Relaxed structures: Pa-3 PtAs2(100) on I4/mmm Ba2SnO4(001)

1 cell of PtAs2(100) on 2 of Ba2SnO4(001), with [001] along [1-10]; the film is strained by −2.3% and −2.3% in the plane and +1.4% along its normal. The learned potential PET-MAD placed the film on the substrate, for up to three pairs of terminations. DFT then relaxed up to 6 Å on each side of the interface, with the rest of the substrate held and the rest of the film rigid, and the same atoms of each slab alone.

The interface (32 As, 12 Ba, 24 O, 16 Pt and 6 Sn atoms), relaxed in r2SCAN+rVV10:
90
Lattice="4.1438 4.1438 0 -4.1438 4.1438 0 0 0 56" pbc="T T F"
O -0.004 0.003 6.685
O -0.004 4.147 6.685
Ba -2.071 2.072 6.783
Ba 2.072 2.072 6.783
O -0.002 2.074 8.728
O -2.075 4.144 8.727
Sn -0.004 4.145 8.725
O 2.069 4.144 8.727
Sn 4.14 4.145 8.725
O -0.002 6.217 8.728
Ba 2.067 2.071 10.67
Ba 2.067 6.215 10.67
O -0.001 0.005 10.794
O -0.001 4.149 10.794
O -2.072 2.072 13.29
O 2.072 2.072 13.29
Ba 0 0 13.415
Ba 0 4.144 13.415
Sn -2.072 2.072 15.361
O 0 2.072 15.361
Sn 2.072 2.072 15.361
O -2.072 4.144 15.361
O 2.072 4.144 15.361
O 0 6.216 15.361
Ba 0 0 17.307
Ba 0 4.144 17.307
O -2.072 2.072 17.432
O 2.072 2.072 17.432
O -4.092 4.097 19.864
O -0.019 4.171 19.992
Ba -2.064 2.074 20.093
Ba -2.057 6.209 20.08
Sn -4.127 4.137 21.899
O 0.009 2.017 21.986
Sn 0.007 4.149 22.046
O 2.137 4.154 21.996
O -2.108 4.149 22.096
O 0.016 6.26 22.091
O 0.093 4.03 23.992
Ba 2.009 2.168 24.067
Ba -2.037 2.092 24.218
O 4.071 4.144 24.697
As -3.891 4.143 26.544
As -0.795 5.102 26.676
Pt 1.258 2.029 27.38
Pt 1.223 6.191 27.381
As 2.343 4.091 27.924
As -0.835 3.119 27.984
As -2.937 5.079 29.646
As 0.221 6.033 29.668
Pt 3.271 3.979 30.341
Pt -0.876 3.963 30.382
As 1.202 2.843 31.077
As 2.144 6.048 31.08
As -0.887 4.912 32.663
As 0.064 8.11 32.662
Pt 1.186 1.888 33.389
Pt 1.187 6.032 33.389
As -0.884 3.01 34.113
As 2.309 3.953 34.114
As -2.959 5.08 35.703
As 0.235 6.026 35.701
Pt -0.889 3.96 36.428
Pt 3.256 3.96 36.43
As 1.182 2.838 37.153
As 2.134 6.039 37.155
As -0.887 4.912 38.744
As 0.064 8.11 38.743
Pt 1.186 1.888 39.471
Pt 1.187 6.032 39.471
As -0.884 3.01 40.194
As 2.309 3.953 40.196
As -2.959 5.08 41.784
As 0.235 6.026 41.783
Pt -0.889 3.96 42.51
Pt 3.256 3.96 42.512
As 1.182 2.838 43.235
As 2.134 6.039 43.237
As -0.894 4.923 44.825
As 0.071 8.1 44.826
Pt 1.175 1.879 45.547
Pt 1.173 6.027 45.547
As -0.903 3.003 46.246
As 2.293 3.948 46.245
As -2.959 5.105 47.942
As 0.25 6.037 47.941
Pt -0.862 3.918 48.465
Pt 3.21 3.995 48.463
As 1.203 2.922 49.332
As 2.213 6.055 49.33

The strained slab of Pa-3 PtAs2(100) alone (32 As and 16 Pt atoms), relaxed in r2SCAN+rVV10:
48
Lattice="4.1438 4.1438 0 -4.1438 4.1438 0 0 0 35.84" pbc="T T F"
As -3.88 4.12 6.531
As -0.729 5.112 6.531
Pt 1.328 1.961 7.438
Pt 1.256 6.177 7.438
As -0.777 3.152 7.944
As 2.447 4.072 7.944
As -2.935 5.109 9.612
As 0.26 6.057 9.613
Pt -0.842 3.996 10.319
Pt 3.291 4.008 10.319
As 1.227 2.886 11.046
As 2.181 6.075 11.047
As -0.844 4.955 12.633
As 0.108 8.154 12.632
Pt 1.23 1.932 13.36
Pt 1.231 6.075 13.36
As -0.84 3.054 14.084
As 2.353 3.997 14.085
As -2.915 5.124 15.674
As 0.279 6.07 15.672
Pt -0.845 4.004 16.399
Pt 3.3 4.003 16.401
As 1.226 2.882 17.124
As 2.178 6.083 17.126
As -0.844 4.955 18.715
As 0.108 8.154 18.714
Pt 1.23 1.932 19.441
Pt 1.231 6.075 19.441
As -0.84 3.054 20.165
As 2.353 3.997 20.166
As -2.915 5.124 21.755
As 0.279 6.07 21.754
Pt -0.845 4.004 22.48
Pt 3.3 4.003 22.482
As 1.226 2.882 23.205
As 2.178 6.083 23.208
As -0.85 4.966 24.796
As 0.115 8.144 24.797
Pt 1.219 1.923 25.518
Pt 1.217 6.071 25.518
As -0.859 3.046 26.217
As 2.337 3.991 26.216
As -2.915 5.149 27.913
As 0.294 6.08 27.912
Pt -0.818 3.961 28.436
Pt 3.253 4.039 28.434
As -1.887 1.955 29.301
As 1.247 2.966 29.303
